Relaxed surfaces of V5S8 (C2/m)

Miller indices refer to the conventional cell with roughly a = 11.4 Å, b = 6.7 Å, c = 8.0 Å, beta = 133.8°. A slab's termination, or an adsorbate's site, needn't be the most stable one. Unless it was free, the lattice is the bulk crystal's, which may come from another functional.

A (100) slab (48 S and 30 V atoms), relaxed in r2SCAN with the first 26 atoms held:
78
Lattice="10.6022 0 0 -1.7061 10.4087 0 0 0 25.6145" pbc="T T F"
S 3.978 1.094 11.375
S 8.426 6.299 11.375
S 6.333 3.631 11.719
S 0.179 8.835 11.719
V 0 0 11.836
V 6.273 1.147 11.818
V 4.448 5.204 11.836
V 0.119 6.351 11.818
V 8.777 4.058 11.855
V 2.623 9.262 11.855
S 8.717 1.574 11.953
S 2.563 6.778 11.953
S 0.47 4.11 12.297
S 4.918 9.314 12.297
S 1.326 1.138 13.528
S 5.774 6.342 13.528
S 3.658 3.728 13.585
S 8.106 8.932 13.585
V 3.758 1.254 13.658
V 8.206 6.458 13.658
V 5.984 4.051 14.109
V -0.17 9.255 14.109
S 6.085 1.577 14.182
S 8.417 4.167 14.239
S -0.069 6.781 14.182
S 2.263 9.372 14.239
S 9.422 0.948 7.244
S 3.268 6.152 7.244
S 1.018 3.596 7.435
S 5.466 8.8 7.435
S 3.453 1.517 7.452
S 7.901 6.721 7.452
S 5.759 4.088 7.655
S -0.395 9.293 7.655
V 1.051 1.095 7.895
V 3.51 3.936 7.883
V 5.499 6.3 7.895
V 7.958 9.141 7.883
V 9.695 5.16 7.952
V 3.54 10.365 7.952
S 6.65 1.061 9.419
S 0.496 6.265 9.419
S 8.99 3.613 9.498
S 2.836 8.818 9.498
V 9.057 1.166 9.561
V 2.903 6.371 9.561
V 0.796 3.913 9.874
V 5.244 9.117 9.874
S 0.854 1.458 10.106
S 3.195 4.036 10.132
S 5.302 6.662 10.106
S 7.643 9.24 10.132
S 9.281 1.208 15.383
S 3.127 6.413 15.383
S 1.025 3.748 15.492
S 5.473 8.952 15.491
V 0.994 1.26 15.909
V 3.48 4.138 15.926
V 5.442 6.464 15.909
V 7.928 9.343 15.926
V 5.263 0.125 15.965
V 9.711 5.33 15.965
S 3.41 1.678 16.075
S 7.858 6.883 16.075
S 5.745 4.215 16.419
S -0.409 9.419 16.419
V 8.999 1.464 17.541
V 2.844 6.669 17.541
V 0.806 3.944 17.652
V 5.254 9.148 17.652
S 6.646 1.061 17.771
S 9.041 3.832 17.784
S 0.492 6.266 17.771
S 2.887 9.037 17.784
S 0.662 1.717 18.273
S 2.976 4.385 18.294
S 5.11 6.922 18.273
S 7.424 9.59 18.294

A (31-2) slab (64 S and 40 V atoms), relaxed in r2SCAN:
104
Lattice="11.8252 0 0 -5.819 12.0808 0 0 0 27.2141" pbc="T T F"
S 6.842 3.11 7.354
S 5.388 6.287 7.394
S 3.915 9.206 7.369
S 8.271 0.249 7.456
V 3.322 5.235 7.492
V 7.358 5.155 8.271
V 4.392 11.261 8.297
V 8.795 2.348 8.449
V 5.867 8.449 8.434
S 10.985 1.383 8.54
S 8.056 7.382 8.501
S 9.582 4.523 8.61
S 6.649 10.603 8.622
S 5.213 0.589 8.914
S 2.348 6.641 9.028
S 3.854 3.682 9.103
S 0.95 9.73 9.142
V 6.079 2.728 9.581
V 3.147 8.816 9.602
V 1.428 11.986 9.584
V 4.599 6.002 9.688
S 6.656 4.965 10.407
V 8.899 6.047 10.447
S 3.716 11.039 10.41
V 11.822 0 10.459
S 8.094 1.956 10.479
S 0.691 3.985 10.482
S -0.733 7.077 10.513
S 5.222 8.071 10.506
S -2.193 10.031 10.455
S 2.208 1.038 10.552
V 4.4 0.007 11.145
V 2.751 3.268 11.321
V 1.349 6.062 11.253
V -0.127 9.281 11.265
S 5 2.309 11.745
S 3.613 5.454 11.844
S 2.098 8.33 11.774
S 0.741 11.473 11.855
S -0.718 1.508 12.209
S -3.624 7.56 12.182
S -2.112 4.662 12.308
S -5.018 10.706 12.321
V 0.133 3.693 12.715
V -2.753 9.743 12.704
V 1.532 0.911 12.828
V -1.366 6.951 12.805
S -2.163 11.955 13.433
S 2.207 2.985 13.547
S 0.718 5.908 13.504
S -0.689 9.024 13.517
V 5.825 0.952 13.606
V 2.92 6.954 13.609
S 8.026 1.998 13.712
S 6.538 4.92 13.668
S 3.614 10.962 13.699
S 5.088 8.031 13.784
V 10.109 0.954 14.411
V 7.212 6.994 14.388
V 8.611 4.212 14.502
V 5.678 10.243 14.512
S -0.97 3.242 14.909
S -3.882 9.279 14.896
S 0.543 0.345 15.034
S -2.364 6.396 15.008
S 5.132 2.451 15.371
S 2.184 8.514 15.36
S 0.827 11.656 15.441
S 3.744 5.596 15.471
V 5.994 4.636 15.895
V 7.396 1.842 15.963
V 3.053 10.705 15.95
V 4.342 7.898 16.072
S 9.477 0.828 16.703
S 8.053 3.919 16.735
S 0.65 5.949 16.737
S 6.536 6.867 16.664
S -2.297 11.914 16.71
V -0.155 1.858 16.769
S 2.088 2.939 16.81
V -3.078 7.905 16.758
S -0.79 8.945 16.806
S 5.117 9.955 16.761
V 4.147 1.902 17.528
V 2.665 5.177 17.635
V 1.498 8 17.629
V -0.222 11.169 17.613
S 4.89 4.222 18.114
S 1.976 10.256 18.072
S 6.397 1.264 18.188
S 3.531 7.316 18.302
S -0.838 3.382 18.607
S -3.722 9.382 18.597
S 0.689 0.523 18.715
S -2.24 6.522 18.677
V -0.051 5.558 18.767
V -2.941 11.537 18.783
V 1.386 2.749 18.946
V -1.465 8.724 18.919
V 5.424 2.669 19.724
S 3.356 1.618 19.822
S 0.474 7.656 19.758
S -0.988 10.779 19.847
S 1.901 4.795 19.862

A (111) slab (64 S and 40 V atoms, net moment 6.7 μB), relaxed in r2SCAN:
104
Lattice="10.6022 0 0 1.6932 13.0873 0 0 0 27.5883" pbc="T T F"
S 10.096 1.807 7.397
S 10.667 8.173 7.43
S 5.268 5.176 7.547
S 5.86 11.445 7.477
S 4.209 8.105 7.924
S 3.253 1.445 8.08
S 9.257 4.899 8.412
V 1.951 8.066 8.414
S 10.113 11.408 8.404
V 1.189 1.421 8.593
V 7.88 11.254 8.562
V 7.033 4.77 8.674
V 5.501 9.681 8.823
S 7.595 9.06 9.19
S 6.763 2.7 9.3
S 1.944 6.014 9.38
S 2.724 12.479 9.413
V 9.095 2.7 9.51
V 9.905 9.239 9.464
V 5.225 12.557 9.605
V 4.432 5.918 9.761
S 1.65 9.333 10.208
S 7.526 12.722 10.154
S 0.895 2.82 10.252
S 6.717 6.145 10.357
V 10.54 5.049 10.536
V 11.354 11.566 10.557
S 4.059 3.886 10.783
S 4.856 10.482 10.801
S 8.974 0.723 10.947
S 9.853 7.268 10.945
V 7.226 10.567 11.089
V 6.302 4.07 11.348
V 0.724 0.73 11.535
V 1.587 7.283 11.597
S 9.567 10.409 11.629
S 3.127 0.648 11.737
S 8.765 3.852 11.658
S 4.011 7.302 11.703
S 1.32 5.155 12.545
S 7.179 8.57 12.612
S 2.162 11.7 12.577
S 6.328 2.048 12.723
V 3.749 5.16 12.73
V 9.64 8.383 13.041
V 4.59 11.631 13.006
V 8.772 1.839 13.098
S 6.96 11.774 13.256
S 6.078 5.202 13.405
S 0.474 1.999 13.465
S 1.323 8.579 13.466
V 4.415 0.914 13.791
V 5.302 7.449 13.797
S 9.243 6.364 14.124
S 10.087 12.872 14.122
S 3.639 3.161 14.183
S 4.45 9.677 14.333
V 0.945 6.524 14.49
V 1.77 13.068 14.547
V 6.82 9.82 14.583
V 5.968 3.203 14.858
S 3.389 6.315 14.866
S 8.397 3.208 15.043
S 9.248 9.751 15.012
S 4.231 12.881 14.976
S 5.706 1.062 15.886
S 0.952 4.511 15.931
S 6.59 7.716 15.852
V 8.13 1.08 15.992
S 1.843 11.042 15.959
V 8.993 7.634 16.054
V 3.415 4.293 16.241
V 4.184 10.883 16.5
S 10.466 1.095 16.644
S 11.345 7.641 16.642
S 5.658 4.477 16.806
S 6.554 10.968 16.788
V 10.658 9.884 17.031
V 9.779 3.315 17.052
S 3 2.219 17.231
S 8.822 5.544 17.336
S 3.884 8.728 17.434
S 9.76 12.117 17.38
V 5.285 2.445 17.827
V 6.185 8.893 17.983
V 11.224 5.663 18.078
V 12.108 12.211 18.125
S 7.773 2.35 18.208
S 8.687 8.971 18.176
S 2.954 5.663 18.289
S 3.815 12.391 18.399
V 5.909 11.769 18.765
V 2.683 3.593 18.915
V 8.528 6.942 18.996
V 3.53 10.196 19.026
V 7.766 0.297 19.174
S 0.46 3.464 19.177
S 11.9 10.042 19.184
S 6.464 6.919 19.509
S 5.508 0.258 19.665
S 4.449 3.187 20.042
S 5.55 10.005 20.111
S 9.652 0.191 20.158
S 10.223 6.556 20.191

A (11-3) slab (48 S and 30 V atoms), relaxed in r2SCAN:
78
Lattice="6.5982 0 0 1.9835 15.9572 0 0 0 29.3449" pbc="T T F"
S 5.212 4.511 7.34
S 6.894 12.455 8.116
S 2.023 4.601 8.267
V 6.418 4.334 9.125
V 4.022 5.541 9.094
S 0.498 2.045 9.221
V 1.792 13.679 9.298
S 3.725 14.858 9.399
S 6.104 6.715 9.462
V 2.249 3.223 10.079
V 6.928 11.42 10.08
S 7.094 15.274 10.222
S 2.853 7.17 10.26
S 4.461 3.912 10.578
S 2.4 12 10.651
V 0.54 0.335 11.04
V 4.896 7.773 11.067
S 5.412 12.506 11.329
S 6.765 9.435 11.367
S 2.675 1.344 11.536
S 1.095 4.413 11.509
V 5.059 14.915 11.475
V 7.62 13.487 11.863
V 3.186 5.562 12.051
S 3.738 9.492 12.34
S 5.91 1.692 12.479
S 3.005 14.601 12.649
S 5.308 6.344 12.701
V 5.594 10.874 13.15
V 1.371 2.517 13.175
S 1.876 6.946 13.471
V 1.6 9.368 13.491
S 6.399 14.789 13.518
S 7.74 11.773 13.638
S 3.358 3.851 13.799
V 6.426 0.119 14.091
V 4.028 7.751 14.05
S 4.355 12.201 14.538
S 6.833 4.044 14.69
S 6.027 9.096 14.654
S 1.907 0.938 14.806
V 2.234 5.389 15.293
V 6.434 13.021 15.253
S 2.904 9.289 15.545
S 5.12 1.367 15.706
S 1.846 14.308 15.826
V 4.662 3.771 15.853
S 4.386 6.193 15.873
V 0.668 2.265 16.194
V 4.891 10.623 16.168
S 0.954 6.795 16.643
S 5.241 14.496 16.695
S 6.95 11.448 16.864
S 2.524 3.648 17.004
V 3.076 7.578 17.293
V 7.224 15.61 17.48
S 5.166 8.727 17.835
S 3.587 11.795 17.808
V 3.186 14.182 17.869
S 0.85 0.634 18.015
S 6.095 3.704 17.977
V 1.366 5.367 18.276
V 5.722 12.804 18.304
S 3.862 1.139 18.692
S 1.801 9.228 18.766
S 3.409 5.97 19.085
S 7.75 13.823 19.122
V 5.932 1.72 19.264
V 4.013 9.917 19.265
S 6.757 6.425 19.882
S 4.52 14.239 19.944
V 6.454 15.418 20.046
S 5.764 11.095 20.123
V 6.443 8.805 20.219
V 2.24 7.599 20.251
S 4.239 8.54 21.077
S 5.966 0.685 21.228
S 7.649 8.63 22.004

A (20-1) slab (32 S and 20 V atoms), relaxed in r2SCAN:
52
Lattice="6.7567 0 0 -0.284 11.7436 0 0 0 25.9513" pbc="T T F"
V 4.896 2.95 7.616
S 1.554 0.999 8.586
S 4.767 6.928 8.581
S 4.851 0.977 8.718
S 3.133 3.979 8.692
S 1.307 6.886 8.68
S 6.383 9.777 8.671
S 6.481 3.969 8.895
S 2.955 9.761 8.918
V 6.751 0.03 10.003
V 1.164 8.664 10.027
V 2.999 0.085 10.143
V 1.585 2.797 10.142
V 3.165 6.098 10.051
V 4.818 8.733 10.066
V 6.292 6.11 10.157
V 4.675 3.021 10.323
S 1.421 4.985 11.352
S 4.67 10.84 11.358
S 6.53 1.964 11.478
S 2.995 7.905 11.507
S 3.115 1.935 11.626
S 4.705 5.036 11.588
S 6.355 7.895 11.594
S 1.187 10.759 11.553
V 6.529 0.031 12.95
V 2.954 5.972 13.003
S 6.368 4.068 14.328
S 4.778 0.968 14.366
S 1.255 6.988 14.401
S 6.204 9.841 14.447
S 2.844 9.852 14.36
S 2.953 4.039 14.476
S 1.305 1.018 14.601
S 4.528 6.907 14.595
V 4.807 2.983 15.63
V 1.141 3.207 15.812
V 6.483 5.919 15.811
V 2.907 11.637 15.797
V 4.381 9.014 15.887
V 1.278 9.083 15.926
V 6.034 11.648 15.903
V 2.732 5.973 15.951
S 6.244 7.986 17.035
S 3.002 2.034 17.059
S 4.632 5.026 17.235
S 6.35 2.024 17.261
S 2.816 7.969 17.283
S 1.135 10.86 17.273
S 1.173 5.004 17.367
S 4.432 10.819 17.373
V 4.587 3.053 18.337

A (112) slab (80 S and 50 V atoms), relaxed in r2SCAN with the first 52 atoms held:
130
Lattice="13.3888 0 0 -4.2911 15.6687 0 0 0 25.3314" pbc="T T F"
S -2.589 11.708 10.844
S 4.105 11.708 10.844
S -0.196 3.8 10.946
S 6.499 3.8 10.946
V -0.683 6.121 10.863
V 6.011 6.121 10.863
V -2.564 14.19 10.996
V 4.13 14.19 10.996
S 1.19 0.776 11.073
S 7.884 0.776 11.073
S -0.77 8.582 11.132
S 5.924 8.582 11.132
V 1.905 4.843 11.589
V 8.6 4.843 11.589
S 4.58 1.105 12.045
S 11.275 1.105 12.045
S 2.621 8.911 12.104
S 9.315 8.911 12.104
S 4.006 5.887 12.231
S 10.701 5.887 12.231
V 2.084 11.165 12.181
V 8.778 11.165 12.181
V 4.494 3.566 12.314
V 11.188 3.566 12.314
S 2.108 13.647 12.333
S 8.803 13.647 12.333
V 2.415 0.708 13.017
V 9.109 0.708 13.017
S 0.509 6.296 12.998
S 7.204 6.296 12.998
S -1.389 14.056 13.1
S 5.306 14.056 13.1
V 0.534 8.778 13.15
V 7.228 8.778 13.15
S -0.003 11.032 13.228
S 6.691 11.032 13.228
S 2.328 3.169 13.286
S 9.022 3.169 13.286
V 0.712 15.1 13.743
V 7.407 15.1 13.743
S 3.388 11.361 14.2
S 10.082 11.361 14.2
S 5.719 3.499 14.258
S 12.413 3.499 14.258
V -1.513 5.753 14.336
V 5.182 5.753 14.336
S 0.41 0.474 14.385
S 7.104 0.474 14.385
S -1.488 8.235 14.488
S 5.206 8.235 14.488
V -3.394 13.822 14.468
V 3.301 13.822 14.468
S 6.805 4.591 7.242
S 0.29 4.663 7.229
S 9.174 0.359 7.461
S 4.95 12.012 7.481
S -1.7 12.003 7.577
S 2.33 0.668 7.654
S 6.786 8.72 7.796
S 0.115 8.756 7.823
V 6.704 6.528 8.213
V 0.059 6.568 8.202
V 4.732 14.093 8.246
V -1.896 14.131 8.335
S 11.931 1.621 8.397
S 5.315 1.649 8.592
S 3.341 9.369 8.64
S 10.064 9.372 8.608
V 0.448 0.564 8.905
V 12.095 3.943 8.926
V 3.01 11.62 8.902
V 9.685 11.588 8.863
V 5.355 3.801 8.988
S 4.665 6.149 8.988
S 11.394 6.206 8.958
S 2.692 14.02 9.018
S 9.276 13.982 8.99
V 5.461 10.207 9.37
V -1.241 10.261 9.367
V 3.391 0.99 9.94
S 1.525 6.531 9.885
S 8.21 6.492 9.864
S 6.171 14.245 9.918
V 9.992 0.922 9.993
V 8.066 8.922 9.986
S 0.906 11.296 10.009
S 7.595 11.26 9.996
S -0.446 14.296 9.978
S 3.243 3.447 10.099
S 9.973 3.405 10.127
V 1.414 8.978 10.107
S 10.36 0.827 15.233
S 3.63 0.869 15.205
V 7.898 10.965 15.224
V 3.61 3.353 15.339
S 8.406 8.647 15.322
S 1.717 8.683 15.335
V 1.246 11.021 15.345
V 10.212 3.285 15.391
S 9.758 5.647 15.354
S 3.141 5.698 15.414
S 7.787 13.412 15.446
S 1.101 13.451 15.468
V 3.851 9.736 15.961
V 10.553 9.682 15.965
V 8.248 0.473 16.344
S 6.62 5.923 16.313
S 0.036 5.961 16.341
S 4.647 13.794 16.343
V 1.507 0.332 16.405
V -0.234 3.711 16.427
V 6.301 8.323 16.429
S -2.083 13.738 16.374
V -0.373 8.355 16.469
S 8.288 2.626 16.74
S -0.752 10.571 16.723
S 5.971 10.573 16.691
S 1.671 2.654 16.935
V 11.208 5.812 16.997
V 4.58 5.85 17.085
V 2.608 13.415 17.118
V 9.252 13.375 17.129
S 2.525 11.223 17.536
S 9.197 11.187 17.508
S 11.272 3.607 17.678
S 11.012 7.94 17.755
S 4.428 3.915 17.87
S 4.362 7.931 17.85
S 9.022 15.28 18.103
S 2.507 15.352 18.089

A (31-2) slab (64 S and 40 V atoms), relaxed in r2SCAN:
104
Lattice="11.8252 0 0 -5.819 12.0808 0 0 0 26.8743" pbc="T T F"
S 8.416 5.829 7.233
S 5.507 11.87 7.233
S 9.947 2.833 7.376
S 7.037 8.873 7.376
S 0.859 4.12 8.071
S -2.05 10.161 8.071
V 0.13 1.79 8.201
V -1.458 5.044 8.203
V -2.779 7.83 8.201
V -4.368 11.084 8.203
S 2.28 1.082 8.361
S -0.63 7.122 8.361
S 8.061 0.058 8.678
S 6.781 3.157 8.669
S 5.152 6.098 8.678
S 3.871 9.197 8.669
V 2.894 5.038 8.915
V -0.016 11.078 8.915
V 7.391 5.33 9.383
V 4.481 11.37 9.383
V 8.803 2.222 9.456
V 5.893 8.262 9.456
S 11.053 1.492 10.215
S 9.595 4.498 10.219
S 8.143 7.533 10.215
S 6.685 10.538 10.219
S 5.24 0.612 10.422
S 2.33 6.652 10.422
S 3.829 3.666 10.507
S 0.919 9.706 10.507
V 6.164 2.849 10.861
V 3.255 8.889 10.861
V 4.634 5.943 11.001
V 1.724 11.983 11.001
S 8.173 2.017 11.693
S 6.725 4.997 11.689
S 5.264 8.058 11.693
S 3.815 11.037 11.689
S 0.69 3.998 11.911
S -2.22 10.038 11.911
S 2.16 1.045 11.96
V 8.883 6.026 11.96
S -0.75 7.085 11.96
V 5.974 12.066 11.96
V 4.262 0.047 12.628
V 1.353 6.087 12.628
V 2.753 3.26 12.73
V -0.156 9.3 12.73
S 5.031 2.327 13.082
S 2.122 8.368 13.082
S 3.624 5.454 13.186
S 0.714 11.494 13.186
S -0.708 1.519 13.689
S -3.617 7.559 13.689
S -2.115 4.645 13.792
S -5.025 10.686 13.792
V 0.163 3.713 14.144
V -2.746 9.753 14.144
V 1.564 0.885 14.246
V -1.346 6.926 14.246
V 5.858 0.947 14.915
S 0.756 5.928 14.914
V 2.948 6.987 14.915
S -2.153 11.968 14.914
S 2.226 2.975 14.963
S -0.683 9.015 14.963
S 8.017 1.976 15.186
S 6.568 4.955 15.181
S 5.107 8.016 15.186
S 3.659 10.995 15.181
V 10.108 1.029 15.873
V 7.198 7.07 15.873
V 8.577 4.124 16.014
V 5.667 10.164 16.014
S -0.912 3.306 16.367
S -3.822 9.347 16.367
S 0.586 0.32 16.453
S -2.323 6.36 16.453
S 5.146 2.475 16.655
S 3.689 5.48 16.659
S 2.237 8.515 16.655
S 0.779 11.52 16.659
V 5.939 4.75 17.418
V 3.029 10.791 17.418
V 7.351 1.643 17.491
V 4.441 7.683 17.491
V 0.023 1.934 17.959
V -2.887 7.975 17.959
S 9.589 0.874 18.197
S 7.961 3.815 18.205
S 6.68 6.914 18.197
S 5.051 9.856 18.205
S 0.637 5.891 18.514
S -2.273 11.931 18.514
V 4.374 1.929 18.671
V 2.786 5.183 18.673
V 1.465 7.969 18.671
V -0.123 11.223 18.673
S 2.057 2.852 18.803
S -0.852 8.893 18.803
S 4.795 4.139 19.498
S 1.885 10.18 19.498
S 6.325 1.143 19.641
S 3.415 7.183 19.641

A (112) slab (80 S and 50 V atoms), relaxed in r2SCAN with the first 52 atoms held:
130
Lattice="13.3888 0 0 -4.2911 15.6687 0 0 0 24.8746" pbc="T T F"
S 2.2 6.865 10.844
S 8.895 6.865 10.844
V 4.106 1.277 10.863
V 10.8 1.277 10.863
S 0.302 14.625 10.946
S 6.997 14.625 10.946
V 2.225 9.347 10.996
V 8.919 9.347 10.996
S 4.019 3.738 11.132
S 10.714 3.738 11.132
S 1.688 11.601 11.073
S 8.382 11.601 11.073
V 0 0 11.589
V 6.694 0 11.589
S -1.616 11.93 12.045
S 5.079 11.93 12.045
S 0.716 4.068 12.104
S 7.41 4.068 12.104
S 2.101 1.044 12.231
S 8.795 1.044 12.231
V 0.178 6.322 12.181
V 6.873 6.322 12.181
S 0.203 8.804 12.333
S 6.897 8.804 12.333
V -1.703 14.391 12.314
V 4.992 14.391 12.314
S 5.298 1.452 12.998
S 11.993 1.452 12.998
V 2.913 11.533 13.017
V 9.607 11.533 13.017
S 3.4 9.213 13.1
S 10.095 9.213 13.1
V 5.323 3.934 13.15
V 12.017 3.934 13.15
S 4.786 6.188 13.228
S 11.48 6.188 13.228
S 2.826 13.994 13.286
S 9.521 13.994 13.286
V -1.193 10.256 13.743
V 5.501 10.256 13.743
S 1.482 6.518 14.2
S 8.177 6.518 14.2
V 3.277 0.909 14.336
V 9.971 0.909 14.336
S -0.477 14.324 14.258
S 6.217 14.324 14.258
S 0.908 11.3 14.385
S 7.602 11.3 14.385
S 3.301 3.391 14.488
S 9.996 3.391 14.488
V 1.396 8.979 14.468
V 8.09 8.979 14.468
S 0.771 15.465 7.235
S 7.466 15.465 7.235
S 3.097 7.119 7.603
S 9.791 7.119 7.603
S 2.744 11.479 7.738
S 9.438 11.479 7.738
S 4.904 3.917 7.833
S 11.598 3.917 7.833
V 4.845 1.712 8.196
V 11.54 1.712 8.196
V 2.886 9.245 8.347
V 9.581 9.245 8.347
S -0.89 12.395 8.449
S 5.805 12.395 8.449
S 1.448 4.509 8.644
S 8.143 4.509 8.644
V 1.077 6.73 8.894
V 7.771 6.73 8.894
S 0.665 9.066 8.91
S 7.36 9.066 8.91
V -0.805 14.763 8.944
V 5.889 14.763 8.944
S 2.794 1.362 8.962
S 9.489 1.362 8.962
V 0.94 11.251 9.037
V 7.634 11.251 9.037
V 3.573 5.383 9.406
V 10.267 5.383 9.406
S -0.377 1.678 9.875
S 6.317 1.678 9.875
S -2.334 9.42 9.95
S 4.361 9.42 9.95
S -1.006 6.434 10.032
S 5.688 6.434 10.032
V -2.838 11.752 9.955
V 3.856 11.752 9.955
V -0.504 4.121 10.085
V 6.19 4.121 10.085
S -2.919 14.243 10.107
S 3.775 14.243 10.107
S -2.529 11.688 15.196
S 4.165 11.688 15.196
S -0.203 3.812 15.34
S 6.491 3.812 15.34
V -0.683 6.16 15.34
V 6.011 6.16 15.34
V -2.621 14.159 15.331
V 4.074 14.159 15.331
S 1.213 0.84 15.397
S 7.907 0.84 15.397
S -0.802 8.598 15.464
S 5.892 8.598 15.464
V 1.943 4.875 15.979
V 8.638 4.875 15.979
S 4.69 1.074 16.34
S 11.384 1.074 16.34
S 2.753 8.963 16.343
S 9.448 8.963 16.343
V 2.056 11.315 16.345
V 8.75 11.315 16.345
V 4.391 3.482 16.434
V 11.085 3.482 16.434
S 4.038 5.714 16.738
S 10.732 5.714 16.738
S 2.134 13.444 16.746
S 8.828 13.444 16.746
V 2.631 0.996 17.079
V 9.326 0.996 17.079
V 0.712 8.564 17.108
V 7.406 8.564 17.108
S 0.61 6.375 17.536
S 7.305 6.375 17.536
S 2.418 3.085 17.833
S 9.112 3.085 17.833
S -1.843 14.743 17.88
S 4.852 14.743 17.88
S 0.595 10.49 18.081
S 7.289 10.49 18.081

A (311) slab (48 S and 30 V atoms), relaxed in r2SCAN:
78
Lattice="10.5476 0 0 -3.6592 11.2448 0 0 0 25.8319" pbc="T T F"
S 6.34 4.241 7.087
S -1.714 9.383 7.256
S 2.502 9.157 7.386
S -0.393 3.557 7.862
V 0.427 8.999 7.979
V 7.965 3.505 8.18
S 7.639 1.349 8.342
S 0.453 6.82 8.27
V 7.014 8.227 8.433
S 5.148 6.831 8.577
V 2.758 7.196 8.723
V 9.973 1.338 8.821
S 1.716 1.37 8.813
S 2.87 4.798 9.212
S 6.108 10.245 9.183
V 5.357 4.498 9.559
V -2.076 10.345 9.571
S 0.352 10.04 9.942
S 4.992 2.223 9.979
V 1.025 3.342 9.973
S 7.662 4.482 10.118
S -2.184 7.953 10.267
V 0.26 7.597 10.483
V 7.234 2.2 10.624
S 2.626 7.793 10.927
S 9.73 1.951 10.976
S 0.087 5.296 11.036
S 3.561 11.131 11.304
V 2.416 5.452 11.574
V 6.023 10.789 11.577
S 4.874 5.217 11.768
S -2.262 10.858 11.884
S 2.329 3.086 11.989
V 1.69 9.738 12.022
S 5.653 8.512 12.059
V 4.759 2.819 12.223
V -2.664 8.639 12.575
S -0.163 8.343 12.719
S 4.454 0.523 12.942
S 7.049 2.849 12.892
S 8.006 6.274 13.114
V -0.04 5.978 13.258
V 6.744 0.553 13.61
S 9.174 0.285 13.844
V 6.154 4.879 13.811
S 2.19 6.104 13.774
S -0.442 3.759 13.949
S 2.969 9.4 14.065
V 1.821 3.827 14.256
V 5.427 9.165 14.259
S 4.283 3.486 14.529
S -2.791 9.32 14.797
S 1.773 1.42 14.857
S 5.217 6.823 14.907
V 4.268 1.172 15.209
V 7.583 7.019 15.351
S -0.52 6.663 15.567
S 0.182 10.134 15.715
V 10.478 0.029 15.861
S 6.51 1.149 15.855
S 7.491 4.576 15.891
V -0.628 4.272 16.262
V 2.487 10.118 16.274
S 1.735 4.371 16.65
S 4.974 9.818 16.622
V 1.53 2.033 17.012
S 9.787 2.002 17.02
V 5.085 7.42 17.111
S 2.695 7.785 17.256
V 0.829 6.39 17.4
S 3.864 2.022 17.491
S 7.391 7.797 17.563
V -0.121 11.111 17.653
V 7.417 5.617 17.854
S -2.311 11.06 17.971
S 5.342 5.46 18.447
S -0.99 5.234 18.577
S 1.503 10.374 18.746

A (11-2) slab (64 S and 40 V atoms), relaxed in r2SCAN:
104
Lattice="11.747 0 0 -5.7207 11.9559 0 0 0 29.8141" pbc="T T F"
S 6.947 7.952 7.292
S 8.159 3.887 8.14
S -0.921 9.819 8.069
V -2.883 8.663 8.207
S -1.847 6.749 8.84
S 6.85 0.889 8.973
S 1.902 9.315 9.429
V 6.418 8.233 9.452
V 8.633 2.244 9.59
V -0.067 8.133 9.579
S -1.007 3.441 9.712
S -3.784 9.805 9.887
V 0.096 10.937 10.046
V 8.841 4.915 10.065
S 9.823 0.414 10.45
S 4.04 0.568 10.426
S 6.867 6.222 10.372
S 0.971 6.276 10.443
V -2.995 7.771 10.779
V 6.032 1.576 11.009
V 2.616 7.793 11.05
S 4.851 8.908 11.078
V -0.294 1.903 11.19
S 1.86 2.827 11.261
S 7.753 3.163 11.437
S -0.977 9.072 11.368
S 3.795 5.878 11.92
S -4.909 11.853 12.047
S -2.001 5.987 12.109
S 1.143 11.794 12.13
V 5.915 7.103 12.415
V 0.11 7.168 12.442
V 8.886 1.213 12.502
V 2.9 1.045 12.56
S 4.782 2.554 12.833
S -3.969 8.499 12.887
S 1.87 8.683 12.927
S -1.137 2.742 13.035
V 2.819 3.936 13.19
V 5.857 9.931 13.281
S 0.939 5.339 13.686
S 6.707 5.267 13.691
S -1.926 11.18 13.66
S 3.971 11.326 13.743
V 2.858 6.821 13.917
V -0.146 0.857 13.994
V 5.565 0.676 14.08
V 8.501 6.599 14.204
S 4.897 8.014 14.415
S 1.91 2.074 14.477
S -1.048 7.792 14.539
S 7.711 1.816 14.591
S 3.781 5.013 15.222
S -2.165 4.755 15.337
S -4.928 10.992 15.275
S 0.874 10.771 15.398
V 2.991 0.23 15.609
V 5.927 6.153 15.734
V -0.109 5.972 15.82
V 8.635 0.008 15.896
S 10.553 1.49 16.128
S 4.785 1.562 16.123
S 1.801 7.459 16.07
S 7.697 7.605 16.154
V -0.086 8.854 16.533
V 8.673 2.893 16.624
S 0.882 4.087 16.778
S 3.901 10.101 16.886
S -2.007 10.286 16.927
S 6.71 4.275 16.981
V 2.606 5.616 17.312
V 8.592 5.784 17.254
V 5.661 11.616 17.371
V -0.143 11.682 17.398
S 1.745 0.842 17.704
S 4.629 6.991 17.684
S -1.067 6.932 17.767
S 7.697 0.951 17.893
S 3.739 3.667 18.376
S 6.749 9.713 18.446
S 9.632 4.002 18.553
V 0.039 4.926 18.623
S 0.921 9.877 18.736
V 5.46 5.253 18.805
V 3.155 10.992 18.763
V -2.981 11.014 19.035
S 4.625 0.607 19.441
S 10.521 0.553 19.37
S 7.453 6.261 19.388
S 1.669 6.415 19.364
V 2.651 1.914 19.748
V 5.676 7.848 19.768
S -2.192 8.98 19.927
S 0.752 3.388 20.101
V 2.859 4.585 20.223
V 5.839 10.652 20.235
S 3.869 9.47 20.384
V -0.646 10.552 20.361
S 4.642 5.94 20.84
S 1.592 0.08 20.973
V -3.092 10.122 21.607
S 3.333 2.942 21.673
S 6.692 8.966 21.745
S -1.177 10.834 22.521
